Relaxed structures from a DFT study of Sr on Ga's site in GaN (P63mc)

They can include metastable forms and reference structures, such as a clean host or a free molecule. Learned potentials proposed many of the starting structures, and made any amorphous part.

A periodic cell (Ga149N150Sr, charge +1, net moment 2 μB), relaxed in HSE06:
300
Lattice="15.9242 0 0 -7.9621 13.7908 0 0 0 15.534" pbc="T T T"
Ga -3.186 7.357 0.001
Ga -4.776 10.111 0.002
Ga -1.596 10.111 0.002
N -0.004 1.841 1.947
N 3.184 1.843 1.95
N 6.369 1.842 1.95
N 9.557 1.841 1.947
N 12.739 1.84 1.95
N -1.594 4.591 1.947
N 1.593 4.597 1.949
N 4.777 4.598 1.95
N 7.96 4.597 1.949
N 11.147 4.591 1.947
N 0.007 7.348 1.943
N 9.546 7.348 1.943
N 3.186 7.355 1.95
N 6.368 7.355 1.949
N 1.603 10.119 1.945
N 4.777 10.116 1.947
N 7.95 10.119 1.945
N -6.381 12.88 1.946
N -3.186 12.886 1.942
N 0.01 12.88 1.946
N 3.187 12.875 1.95
N 6.366 12.875 1.949
N -3.186 7.359 1.967
N -4.777 10.114 1.973
N -1.594 10.114 1.974
Ga 1.588 0.93 2.579
Ga 4.777 0.932 2.583
Ga 7.965 0.929 2.579
Ga 11.148 0.922 2.583
Ga 14.33 0.923 2.583
Ga 0 3.678 2.582
Ga 3.184 3.681 2.584
Ga 6.369 3.681 2.584
Ga 9.553 3.678 2.582
Ga 12.739 3.677 2.586
Ga -1.583 6.427 2.57
Ga 1.598 6.432 2.585
Ga 4.777 6.435 2.584
Ga 7.956 6.432 2.585
Ga 11.136 6.427 2.57
Ga -3.186 9.189 2.597
Ga 0.022 9.184 2.552
Ga 3.191 9.192 2.58
Ga 6.362 9.192 2.58
Ga 9.531 9.184 2.552
Ga -4.782 11.977 2.551
Ga -1.589 11.977 2.551
Ga 1.598 11.956 2.58
Ga 4.777 11.954 2.582
Ga 7.955 11.956 2.58
N 1.59 0.932 4.533
N 4.776 0.927 4.541
N 7.963 0.932 4.533
N 11.147 0.921 4.537
N 14.331 0.921 4.537
N 0.004 3.676 4.534
N 3.186 3.68 4.538
N 6.367 3.68 4.538
N 9.549 3.676 4.534
N 12.739 3.68 4.54
N -1.571 6.423 4.514
N 1.597 6.434 4.541
N 4.777 6.435 4.539
N 7.956 6.434 4.541
N 11.124 6.423 4.514
N 0.033 9.181 4.505
N 3.192 9.19 4.534
N 6.361 9.19 4.534
N 9.52 9.181 4.505
N -4.785 11.993 4.505
N -1.587 11.993 4.505
N 1.594 11.954 4.537
N 4.776 11.952 4.537
N 7.959 11.954 4.537
N -3.186 9.204 4.633
Ga -4.848 10.154 5.032
Ga -1.524 10.154 5.032
Ga -0.005 1.844 5.17
Ga 3.181 1.846 5.171
Ga 6.372 1.846 5.171
Ga 9.558 1.844 5.17
Ga 12.739 1.841 5.174
Ga -1.587 4.586 5.176
Ga 1.593 4.594 5.173
Ga 4.777 4.598 5.172
Ga 7.96 4.595 5.173
Ga 11.14 4.586 5.176
Ga -3.186 7.265 5.156
Ga 0.004 7.347 5.166
Ga 9.549 7.347 5.166
Ga 3.187 7.353 5.173
Ga 6.366 7.353 5.173
Ga 1.614 10.116 5.16
Ga 4.777 10.115 5.169
Ga 7.939 10.116 5.16
Ga -6.387 12.895 5.158
Ga -3.186 12.884 5.155
Ga 0.016 12.894 5.158
Ga 3.189 12.877 5.172
Ga 6.364 12.877 5.172
N -3.185 7.077 7.048
N -5.176 10.345 6.982
N -1.196 10.344 6.982
N -0.005 1.835 7.123
N 3.184 1.839 7.128
N 6.369 1.839 7.128
N 9.558 1.835 7.123
N 12.739 1.831 7.126
N -1.567 4.543 7.126
N 11.12 4.543 7.126
N 1.595 4.591 7.128
N 4.777 4.596 7.126
N 7.958 4.591 7.128
N -0.007 7.353 7.129
N 3.185 7.353 7.129
N 6.368 7.353 7.129
N 9.56 7.353 7.128
N 1.644 10.126 7.118
N 4.777 10.119 7.123
N 7.909 10.126 7.118
N -6.413 12.916 7.117
N -3.186 12.858 7.126
N 0.041 12.916 7.117
N 3.192 12.876 7.125
N 6.36 12.876 7.125
Sr -3.186 9.301 7.621
Ga 4.776 0.942 7.768
Ga 11.15 0.922 7.765
Ga 14.327 0.922 7.765
Ga 1.577 0.955 7.773
Ga 7.976 0.955 7.773
Ga 0.011 3.661 7.772
Ga 3.188 3.681 7.766
Ga 6.365 3.682 7.766
Ga 9.542 3.661 7.772
Ga 12.739 3.667 7.761
Ga -1.587 6.366 7.771
Ga 1.598 6.422 7.767
Ga 4.777 6.429 7.766
Ga 7.955 6.422 7.767
Ga 11.14 6.367 7.771
Ga 0.132 9.155 7.802
Ga 3.215 9.185 7.771
Ga 6.338 9.185 7.771
Ga 9.421 9.155 7.802
Ga 1.615 11.964 7.769
Ga 4.776 11.955 7.765
Ga 7.938 11.964 7.769
Ga -4.833 12.089 7.806
Ga -1.539 12.089 7.806
N 1.592 0.92 9.721
N 4.777 0.915 9.718
N 7.961 0.92 9.721
N 11.145 0.918 9.717
N 14.332 0.918 9.717
N 0.004 3.673 9.723
N 3.186 3.676 9.717
N 6.367 3.676 9.717
N 9.549 3.673 9.722
N 12.739 3.676 9.717
N -1.592 6.429 9.725
N 1.591 6.435 9.718
N 4.777 6.434 9.717
N 7.963 6.435 9.718
N 11.145 6.429 9.725
N 0.001 9.193 9.729
N 3.186 9.192 9.72
N 6.367 9.192 9.72
N 9.552 9.193 9.728
N -4.78 11.953 9.729
N -1.591 11.953 9.729
N 1.592 11.951 9.719
N 4.777 11.95 9.717
N 7.961 11.951 9.719
N -3.185 9.195 9.954
Ga -0.004 1.839 10.361
Ga 3.184 1.841 10.359
Ga 6.369 1.841 10.358
Ga 9.557 1.839 10.361
Ga 12.739 1.839 10.354
Ga -1.593 4.59 10.361
Ga 1.593 4.594 10.357
Ga 4.777 4.597 10.356
Ga 7.96 4.594 10.357
Ga 11.146 4.59 10.361
Ga -3.185 7.344 10.4
Ga -0.005 7.344 10.368
Ga 9.558 7.344 10.368
Ga 3.185 7.352 10.357
Ga 6.368 7.352 10.357
Ga -4.783 10.111 10.422
Ga -1.588 10.111 10.422
Ga 1.601 10.116 10.369
Ga 4.777 10.115 10.361
Ga 7.953 10.116 10.369
Ga -6.382 12.877 10.372
Ga -3.186 12.875 10.378
Ga 0.01 12.877 10.372
Ga 3.188 12.874 10.357
Ga 6.365 12.874 10.357
N -0.001 1.838 12.31
N 3.184 1.839 12.307
N 6.369 1.839 12.307
N 9.554 1.838 12.31
N 12.739 1.837 12.305
N -1.591 4.592 12.312
N 1.593 4.596 12.307
N 4.777 4.597 12.306
N 7.96 4.596 12.307
N 11.144 4.592 12.312
N -0.001 7.355 12.318
N 3.185 7.354 12.307
N 6.368 7.354 12.306
N 9.555 7.355 12.318
N 1.596 10.113 12.315
N 4.777 10.114 12.308
N 7.957 10.113 12.315
N -6.373 12.875 12.316
N -3.186 12.87 12.322
N 0.001 12.875 12.316
N 3.185 12.872 12.306
N 6.368 12.872 12.306
N -3.186 7.332 12.353
N -4.8 10.126 12.361
N -1.571 10.126 12.362
Ga 1.59 0.925 12.946
Ga 4.777 0.925 12.946
Ga 7.963 0.925 12.946
Ga 11.148 0.92 12.944
Ga 14.329 0.92 12.944
Ga 0.001 3.676 12.944
Ga 3.185 3.679 12.944
Ga 6.368 3.679 12.944
Ga 9.552 3.676 12.944
Ga 12.739 3.675 12.944
Ga 1.594 6.433 12.944
Ga 4.777 6.434 12.943
Ga 7.959 6.433 12.944
Ga -3.186 9.189 12.936
Ga 3.188 9.191 12.945
Ga 6.365 9.191 12.945
Ga 1.596 11.954 12.947
Ga 4.777 11.953 12.944
Ga 7.957 11.954 12.947
Ga -1.591 6.426 12.962
Ga 11.144 6.426 12.961
Ga 0.01 9.191 12.967
Ga 9.543 9.191 12.967
Ga -4.784 11.96 12.969
Ga -1.587 11.96 12.969
N 1.592 0.924 14.896
N 4.777 0.926 14.895
N 7.961 0.924 14.896
N 11.147 0.92 14.895
N 14.33 0.92 14.895
N 0.001 3.678 14.895
N 3.185 3.679 14.895
N 6.368 3.679 14.895
N 9.552 3.678 14.895
N 12.739 3.676 14.895
N -1.591 6.433 14.912
N 1.596 6.434 14.894
N 4.777 6.435 14.895
N 7.957 6.434 14.894
N 11.144 6.433 14.912
N -3.186 9.195 14.905
N 0.004 9.193 14.917
N 3.187 9.192 14.895
N 6.366 9.192 14.895
N 9.549 9.193 14.916
N -4.78 11.957 14.918
N -1.591 11.957 14.918
N 1.595 11.954 14.896
N 4.777 11.953 14.895
N 7.958 11.954 14.896
Ga -0.003 1.841 15.529
Ga 3.183 1.843 15.53
Ga 6.37 1.843 15.53
Ga 9.556 1.841 15.529
Ga 12.739 1.839 15.531
Ga -1.593 4.591 15.531
Ga 1.593 4.596 15.53
Ga 4.777 4.598 15.531
Ga 7.96 4.596 15.53
Ga 11.146 4.591 15.531
Ga 0.006 7.348 15.53
Ga 9.547 7.348 15.529
Ga 3.186 7.354 15.53
Ga 6.367 7.354 15.53
Ga 1.601 10.117 15.529
Ga 4.777 10.114 15.529
Ga 7.953 10.117 15.529
Ga -6.379 12.879 15.529
Ga -3.186 12.884 15.528
Ga 0.008 12.879 15.529
Ga 3.187 12.875 15.531
Ga 6.366 12.875 15.531

A periodic cell (Ga149N150Sr, net moment 1 μB), relaxed in HSE06:
300
Lattice="15.9242 0 0 -7.9621 13.7908 0 0 0 15.534" pbc="T T T"
Ga -1.593 4.591 -0.001
Ga -3.187 7.36 0
Ga -4.775 10.11 0
Ga -1.599 10.11 0.001
Ga -6.376 12.875 -0.001
N -0.001 1.839 1.948
N 3.184 1.841 1.95
N 6.369 1.842 1.95
N 9.557 1.841 1.948
N -1.593 4.59 1.947
N 1.593 4.596 1.95
N 7.961 4.597 1.949
N 11.147 4.59 1.946
N 0.009 7.348 1.942
N 3.186 7.354 1.95
N 6.368 7.355 1.949
N 9.546 7.351 1.942
N 1.606 10.12 1.944
N 4.78 10.116 1.948
N 7.956 10.118 1.946
N -6.377 12.876 1.947
N -3.187 12.884 1.942
N 0.012 12.881 1.944
N 3.189 12.875 1.95
N 12.74 1.839 1.951
N 4.777 4.597 1.951
N -3.185 7.36 1.962
N -4.774 10.112 1.962
N -1.592 10.114 1.968
N 6.37 12.873 1.951
Ga 1.591 0.922 2.585
Ga 4.776 0.927 2.587
Ga 7.965 0.929 2.581
Ga 11.149 0.923 2.585
Ga 14.332 0.92 2.586
Ga 0.001 3.676 2.585
Ga 3.185 3.678 2.586
Ga 6.37 3.68 2.586
Ga 9.554 3.679 2.585
Ga 12.739 3.677 2.589
Ga -1.585 6.429 2.57
Ga 1.598 6.432 2.587
Ga 4.779 6.435 2.586
Ga 7.959 6.435 2.589
Ga 11.136 6.43 2.57
Ga -3.189 9.192 2.612
Ga 0.022 9.185 2.55
Ga 3.194 9.192 2.581
Ga 6.37 9.193 2.585
Ga 9.543 9.188 2.57
Ga -4.78 11.963 2.57
Ga -1.59 11.976 2.55
Ga 1.599 11.957 2.581
Ga 4.781 11.953 2.585
Ga 7.961 11.953 2.589
N 1.591 0.927 4.535
N 4.777 0.926 4.542
N 7.965 0.934 4.533
N 11.148 0.922 4.538
N 14.332 0.92 4.539
N 0.005 3.674 4.535
N 3.186 3.679 4.539
N 6.368 3.679 4.539
N 9.549 3.677 4.535
N 12.739 3.679 4.541
N -1.568 6.42 4.511
N 1.598 6.433 4.542
N 4.777 6.434 4.539
N 7.956 6.433 4.541
N 11.123 6.422 4.509
N 0.043 9.182 4.499
N 3.198 9.19 4.533
N 6.366 9.19 4.535
N 9.53 9.181 4.509
N -4.779 11.981 4.511
N -1.582 11.996 4.499
N 1.598 11.956 4.537
N 4.78 11.952 4.538
N 7.963 11.952 4.541
N -3.173 9.201 4.617
Ga -1.525 10.153 5.025
Ga 0 1.839 5.175
Ga 3.181 1.842 5.174
Ga 6.369 1.844 5.174
Ga 9.558 1.846 5.173
Ga 12.741 1.841 5.176
Ga -1.586 4.588 5.177
Ga 1.592 4.593 5.174
Ga 4.776 4.597 5.174
Ga 7.961 4.597 5.176
Ga 11.14 4.593 5.18
Ga -3.188 7.277 5.153
Ga 0.001 7.349 5.163
Ga 3.189 7.353 5.174
Ga 6.368 7.355 5.176
Ga 9.552 7.354 5.174
Ga 1.619 10.116 5.159
Ga 4.785 10.114 5.173
Ga 7.955 10.111 5.18
Ga -4.847 10.15 5.153
Ga -6.375 12.882 5.177
Ga -3.19 12.877 5.163
Ga 0.015 12.894 5.159
Ga 3.193 12.877 5.174
Ga 6.372 12.873 5.176
N -3.193 7.047 7.032
N -5.049 10.262 7.032
N -1.146 10.372 6.959
N -0.004 1.837 7.126
N 3.182 1.843 7.129
N 6.365 1.839 7.13
N 9.558 1.837 7.125
N 12.74 1.832 7.128
N -1.564 4.536 7.126
N 11.116 4.54 7.128
N 1.594 4.594 7.129
N 4.774 4.596 7.127
N 7.953 4.593 7.13
N -0.011 7.359 7.128
N 3.182 7.352 7.13
N 6.361 7.35 7.13
N 9.549 7.353 7.13
N 1.662 10.13 7.117
N 4.777 10.118 7.125
N 7.896 10.116 7.128
N -6.409 12.927 7.126
N -3.188 12.861 7.128
N 0.048 12.924 7.117
N 3.197 12.879 7.127
N 6.363 12.876 7.128
Sr -3.062 9.266 7.663
Ga 1.58 0.941 7.772
Ga 4.767 0.927 7.766
Ga 11.151 0.924 7.764
Ga 14.331 0.92 7.764
Ga 7.974 0.958 7.771
Ga 0.012 3.657 7.772
Ga 3.187 3.679 7.766
Ga 6.363 3.681 7.766
Ga 9.539 3.664 7.771
Ga 12.735 3.67 7.759
Ga -1.596 6.36 7.763
Ga 1.593 6.424 7.766
Ga 4.776 6.429 7.766
Ga 7.959 6.434 7.765
Ga 11.129 6.378 7.761
Ga 0.149 9.166 7.794
Ga 3.223 9.186 7.772
Ga 6.349 9.188 7.771
Ga 9.495 9.209 7.761
Ga -4.845 11.988 7.763
Ga 1.618 11.967 7.767
Ga 4.783 11.954 7.764
Ga 7.953 11.953 7.759
Ga -1.543 12.096 7.794
N 1.59 0.924 9.725
N 4.775 0.916 9.718
N 7.96 0.92 9.722
N 11.144 0.919 9.718
N 14.331 0.919 9.719
N 0.002 3.674 9.725
N 3.184 3.678 9.719
N 6.365 3.676 9.719
N 9.546 3.672 9.724
N 12.737 3.676 9.717
N -1.596 6.43 9.723
N 1.587 6.436 9.718
N 4.773 6.433 9.719
N 7.958 6.434 9.72
N 11.142 6.428 9.723
N -0.001 9.195 9.724
N 3.184 9.192 9.722
N 6.361 9.19 9.724
N 9.545 9.194 9.723
N -4.785 11.953 9.723
N -1.592 11.951 9.724
N 1.591 11.952 9.719
N 4.775 11.951 9.718
N 7.959 11.951 9.717
N -3.187 9.193 10.002
Ga -0.003 1.838 10.36
Ga 3.182 1.839 10.357
Ga 6.365 1.839 10.356
Ga 9.555 1.839 10.36
Ga 12.739 1.84 10.353
Ga -1.595 4.592 10.359
Ga 1.591 4.595 10.357
Ga 4.775 4.596 10.356
Ga 7.958 4.597 10.356
Ga 11.142 4.594 10.357
Ga -3.193 7.342 10.406
Ga -0.01 7.346 10.363
Ga 3.183 7.352 10.356
Ga 6.367 7.353 10.356
Ga 9.555 7.356 10.355
Ga -4.794 10.114 10.406
Ga -1.59 10.115 10.431
Ga 1.599 10.117 10.367
Ga 4.777 10.114 10.36
Ga 7.957 10.112 10.357
Ga -6.376 12.873 10.359
Ga -3.198 12.868 10.363
Ga 0.006 12.876 10.367
Ga 3.188 12.874 10.355
Ga 6.37 12.871 10.353
N -0.003 1.838 12.311
N 3.184 1.84 12.308
N 6.368 1.839 12.307
N 9.554 1.837 12.31
N 12.738 1.837 12.306
N -1.591 4.592 12.312
N 1.592 4.596 12.308
N 4.775 4.596 12.308
N 7.959 4.595 12.308
N 11.142 4.591 12.311
N -0.003 7.356 12.316
N 3.184 7.354 12.307
N 6.366 7.354 12.308
N 9.553 7.355 12.314
N 1.596 10.113 12.314
N 4.775 10.115 12.31
N 7.954 10.113 12.311
N -6.374 12.876 12.312
N -3.186 12.869 12.316
N 0.001 12.875 12.314
N 3.185 12.872 12.307
N 6.367 12.872 12.306
N -3.187 7.325 12.36
N -4.805 10.128 12.36
N -1.566 10.129 12.369
Ga 1.59 0.921 12.944
Ga 4.775 0.921 12.943
Ga 7.962 0.925 12.945
Ga 11.148 0.92 12.944
Ga 14.33 0.919 12.943
Ga 0 3.675 12.944
Ga 3.184 3.678 12.944
Ga 6.368 3.678 12.944
Ga 9.551 3.677 12.943
Ga 12.737 3.676 12.943
Ga 1.593 6.434 12.943
Ga 4.776 6.434 12.944
Ga 7.96 6.435 12.941
Ga -3.191 9.191 12.923
Ga 3.189 9.192 12.945
Ga 6.367 9.192 12.943
Ga 1.595 11.954 12.946
Ga 4.778 11.953 12.944
Ga 7.959 11.952 12.943
Ga -1.592 6.426 12.963
Ga 11.139 6.426 12.961
Ga 0.01 9.191 12.969
Ga 9.542 9.192 12.961
Ga -4.786 11.959 12.963
Ga -1.59 11.963 12.969
N 1.592 0.922 14.896
N 4.776 0.925 14.894
N 7.962 0.924 14.896
N 11.147 0.92 14.896
N 14.331 0.919 14.896
N 0.001 3.677 14.896
N 3.185 3.678 14.896
N 6.368 3.678 14.896
N 9.552 3.677 14.895
N 12.739 3.675 14.895
N -1.59 6.432 14.913
N 1.597 6.433 14.894
N 4.776 6.435 14.896
N 7.957 6.433 14.893
N 11.142 6.432 14.912
N -3.185 9.195 14.897
N 0.006 9.193 14.917
N 3.188 9.192 14.896
N 6.367 9.192 14.895
N 9.549 9.192 14.912
N -4.78 11.957 14.913
N -1.591 11.959 14.917
N 1.596 11.955 14.895
N 4.778 11.953 14.896
N 7.959 11.953 14.895
Ga -0.001 1.839 15.531
Ga 3.183 1.841 15.531
Ga 6.368 1.842 15.531
Ga 9.556 1.841 15.53
Ga 12.74 1.839 15.532
Ga 1.593 4.596 15.531
Ga 4.777 4.597 15.532
Ga 7.96 4.597 15.531
Ga 11.146 4.592 15.532
Ga 0.006 7.348 15.531
Ga 3.186 7.353 15.531
Ga 6.369 7.354 15.531
Ga 9.547 7.351 15.532
Ga 1.601 10.117 15.529
Ga 4.779 10.114 15.53
Ga 7.957 10.116 15.532
Ga -3.189 12.881 15.531
Ga 0.007 12.878 15.53
Ga 3.188 12.874 15.531
Ga 6.37 12.873 15.532

A periodic cell (Ga149N150Sr, charge -1), relaxed in HSE06:
300
Lattice="15.9242 0 0 -7.9621 13.7908 0 0 0 15.534" pbc="T T T"
Ga -0.001 1.839 -0.002
Ga 3.184 1.84 -0.001
Ga 6.369 1.84 -0.001
Ga 12.739 1.838 0
Ga -1.593 4.59 -0.001
Ga 1.593 4.597 -0.001
Ga 4.777 4.597 0
Ga 7.961 4.597 -0.001
Ga 11.146 4.59 -0.001
Ga 0.007 7.351 -0.001
Ga 3.185 7.354 -0.001
Ga 6.368 7.354 -0.001
Ga 9.546 7.351 -0.001
Ga 1.598 10.116 -0.001
Ga 7.956 10.116 -0.001
Ga -6.376 12.875 -0.001
Ga -3.185 12.88 -0.001
Ga 0.005 12.875 -0.001
Ga 3.185 12.872 0
Ga 6.369 12.872 0
N -0.002 1.838 1.949
N 9.555 1.838 1.949
N -1.593 4.586 1.946
N 11.146 4.586 1.946
N 0.009 7.349 1.941
N 9.544 7.349 1.941
N 1.601 10.118 1.946
N 4.777 10.114 1.949
N 7.952 10.118 1.946
N -6.379 12.877 1.946
N -3.185 12.883 1.941
N 0.009 12.877 1.946
N 3.184 1.84 1.95
N 6.369 1.84 1.95
N 12.739 1.837 1.952
N 1.593 4.596 1.95
N 4.777 4.597 1.952
N 7.96 4.596 1.95
N -3.186 7.358 1.956
N 3.186 7.354 1.95
N 6.368 7.354 1.95
N -4.775 10.112 1.956
N -1.596 10.112 1.956
N 3.186 12.872 1.952
N 6.368 12.872 1.952
Ga 1.591 0.921 2.588
Ga 4.777 0.922 2.591
Ga 7.962 0.921 2.588
Ga 11.146 0.919 2.589
Ga 14.331 0.919 2.589
Ga 0.001 3.676 2.588
Ga 3.184 3.677 2.589
Ga 6.369 3.677 2.589
Ga 9.553 3.676 2.588
Ga 12.739 3.676 2.591
Ga -1.584 6.429 2.568
Ga 1.594 6.434 2.591
Ga 4.777 6.436 2.589
Ga 7.959 6.434 2.591
Ga 11.137 6.429 2.568
Ga -3.185 9.194 2.622
Ga 0.009 9.189 2.568
Ga 3.186 9.194 2.588
Ga 6.367 9.194 2.588
Ga 9.544 9.189 2.568
Ga -4.779 11.963 2.568
Ga -1.592 11.963 2.568
Ga 1.593 11.953 2.591
Ga 4.777 11.952 2.589
Ga 7.96 11.953 2.591
N 1.591 0.927 4.536
N 4.777 0.927 4.542
N 7.963 0.927 4.536
N 11.146 0.919 4.54
N 14.331 0.919 4.54
N 0.006 3.673 4.536
N 3.186 3.678 4.541
N 6.368 3.678 4.541
N 9.548 3.673 4.536
N 12.739 3.677 4.542
N -1.565 6.416 4.503
N 1.599 6.432 4.542
N 4.777 6.434 4.541
N 7.955 6.432 4.542
N 11.118 6.416 4.503
N 0.031 9.179 4.502
N 3.192 9.191 4.536
N 6.362 9.191 4.536
N 9.523 9.179 4.502
N -4.781 11.986 4.502
N -1.59 11.986 4.503
N 1.593 11.952 4.542
N 4.777 11.952 4.54
N 7.961 11.952 4.542
N -3.185 9.194 4.598
Ga -3.185 7.284 5.141
Ga -4.839 10.149 5.14
Ga -1.532 10.149 5.14
Ga 0 1.839 5.178
Ga 3.183 1.84 5.178
Ga 6.37 1.84 5.178
Ga 9.553 1.839 5.178
Ga 12.739 1.839 5.179
Ga -1.587 4.592 5.18
Ga 1.592 4.595 5.178
Ga 4.777 4.597 5.176
Ga 7.961 4.595 5.178
Ga 11.14 4.592 5.18
Ga -0.002 7.355 5.169
Ga 3.186 7.355 5.178
Ga 6.368 7.355 5.178
Ga 9.555 7.355 5.169
Ga 1.599 10.11 5.18
Ga 4.777 10.112 5.178
Ga 7.954 10.11 5.18
Ga -6.371 12.879 5.18
Ga -3.185 12.87 5.169
Ga 0.001 12.879 5.18
Ga 3.185 12.871 5.179
Ga 6.369 12.871 5.179
N -3.186 6.988 7.002
N -5.096 10.297 7.001
N -1.275 10.297 7.001
N -0.003 1.837 7.128
N 3.186 1.845 7.132
N 6.367 1.845 7.132
N 9.556 1.837 7.128
N 12.739 1.829 7.13
N -1.558 4.526 7.128
N 11.111 4.526 7.128
N 1.599 4.595 7.132
N 4.777 4.597 7.129
N 7.955 4.595 7.132
N 3.189 7.35 7.132
N 6.364 7.35 7.132
N -0.003 7.356 7.129
N 9.556 7.356 7.129
N 1.671 10.118 7.128
N 4.777 10.116 7.128
N 7.883 10.118 7.128
N -6.414 12.937 7.128
N -3.185 12.868 7.129
N 0.043 12.937 7.128
N 3.193 12.876 7.13
N 6.36 12.876 7.13
Sr -3.185 9.194 7.729
Ga 1.583 0.945 7.772
Ga 4.777 0.916 7.764
Ga 7.97 0.945 7.772
Ga 11.146 0.919 7.764
Ga 14.331 0.919 7.764
Ga 0.018 3.657 7.772
Ga 3.189 3.68 7.767
Ga 6.364 3.68 7.767
Ga 9.536 3.657 7.772
Ga 12.739 3.67 7.756
Ga -1.582 6.362 7.751
Ga 1.589 6.437 7.764
Ga 4.777 6.43 7.767
Ga 7.964 6.437 7.764
Ga 11.135 6.362 7.751
Ga 0.069 9.221 7.751
Ga 3.211 9.188 7.772
Ga 6.342 9.188 7.772
Ga 9.485 9.221 7.751
Ga -4.836 11.998 7.751
Ga -1.535 11.998 7.751
Ga 1.599 11.956 7.756
Ga 4.777 11.952 7.764
Ga 7.955 11.956 7.756
N 1.592 0.926 9.726
N 4.777 0.919 9.72
N 7.962 0.926 9.727
N 11.145 0.92 9.72
N 14.332 0.92 9.72
N 0.005 3.674 9.726
N 3.186 3.679 9.721
N 6.367 3.679 9.721
N 9.548 3.674 9.726
N 12.739 3.676 9.718
N -1.594 6.431 9.72
N 1.591 6.436 9.72
N 4.777 6.433 9.721
N 7.962 6.436 9.72
N 11.147 6.431 9.72
N 0.003 9.197 9.72
N 3.19 9.19 9.727
N 6.363 9.19 9.726
N 9.55 9.197 9.72
N -4.783 11.953 9.72
N -1.588 11.953 9.72
N 1.593 11.952 9.718
N 4.777 11.951 9.72
N 7.961 11.952 9.718
N -3.185 9.194 10.078
Ga -0.001 1.838 10.36
Ga 3.186 1.839 10.355
Ga 6.367 1.839 10.355
Ga 9.555 1.838 10.36
Ga 12.739 1.839 10.352
Ga -1.591 4.595 10.355
Ga 1.593 4.598 10.355
Ga 4.777 4.597 10.357
Ga 7.96 4.598 10.355
Ga 11.144 4.595 10.355
Ga -3.185 7.336 10.421
Ga -0.008 7.359 10.351
Ga 3.184 7.353 10.355
Ga 6.37 7.353 10.355
Ga 9.561 7.359 10.351
Ga -4.794 10.123 10.421
Ga -1.576 10.123 10.421
Ga 1.594 10.112 10.355
Ga 4.777 10.114 10.36
Ga 7.959 10.112 10.355
Ga -6.371 12.874 10.355
Ga -3.186 12.863 10.351
Ga 0 12.874 10.355
Ga 3.184 12.871 10.352
Ga 6.37 12.871 10.352
N -0.002 1.838 12.312
N 3.184 1.841 12.309
N 6.369 1.841 12.309
N 9.556 1.838 12.312
N 12.739 1.837 12.307
N -1.589 4.59 12.311
N 1.594 4.596 12.309
N 4.777 4.597 12.31
N 7.96 4.596 12.309
N 11.143 4.59 12.311
N -0.001 7.355 12.313
N 3.186 7.354 12.309
N 6.367 7.354 12.309
N 9.554 7.355 12.313
N 1.6 10.113 12.311
N 4.777 10.115 12.312
N 7.953 10.113 12.311
N -6.375 12.878 12.311
N -3.185 12.871 12.313
N 0.004 12.878 12.311
N 3.186 12.872 12.307
N 6.367 12.872 12.307
N -3.186 7.315 12.372
N -4.813 10.133 12.372
N -1.558 10.133 12.372
Ga 1.591 0.922 12.943
Ga 4.777 0.919 12.941
Ga 7.962 0.922 12.943
Ga 11.148 0.919 12.944
Ga 14.33 0.918 12.944
Ga 0.001 3.675 12.944
Ga 3.185 3.678 12.945
Ga 6.368 3.678 12.945
Ga 9.552 3.675 12.944
Ga 12.739 3.676 12.942
Ga 1.592 6.436 12.941
Ga 4.777 6.435 12.945
Ga 7.961 6.435 12.941
Ga -3.185 9.194 12.905
Ga 3.187 9.193 12.943
Ga 6.366 9.193 12.943
Ga 1.593 11.953 12.942
Ga 4.777 11.953 12.944
Ga 7.96 11.953 12.942
Ga -1.586 6.424 12.965
Ga 11.139 6.424 12.965
Ga 0.013 9.193 12.965
Ga 9.54 9.193 12.965
Ga -4.784 11.964 12.965
Ga -1.587 11.964 12.965
N 1.592 0.922 14.896
N 4.777 0.926 14.893
N 7.962 0.922 14.896
N 11.147 0.919 14.897
N 14.331 0.919 14.897
N 0.002 3.676 14.896
N 3.185 3.678 14.897
N 6.368 3.678 14.897
N 9.551 3.676 14.896
N 12.739 3.674 14.894
N -1.587 6.43 14.914
N 1.597 6.432 14.893
N 4.777 6.434 14.897
N 7.956 6.432 14.893
N 11.14 6.43 14.914
N -3.185 9.194 14.887
N 0.007 9.191 14.914
N 3.187 9.192 14.896
N 6.366 9.192 14.896
N 9.546 9.191 14.914
N -4.78 11.96 14.914
N -1.591 11.96 14.914
N 1.595 11.954 14.894
N 4.777 11.953 14.897
N 7.958 11.954 14.894
Ga 9.554 1.839 15.532
Ga -3.185 7.362 15.531
Ga -4.771 10.109 15.531
Ga -1.599 10.109 15.531
Ga 4.777 10.113 15.532
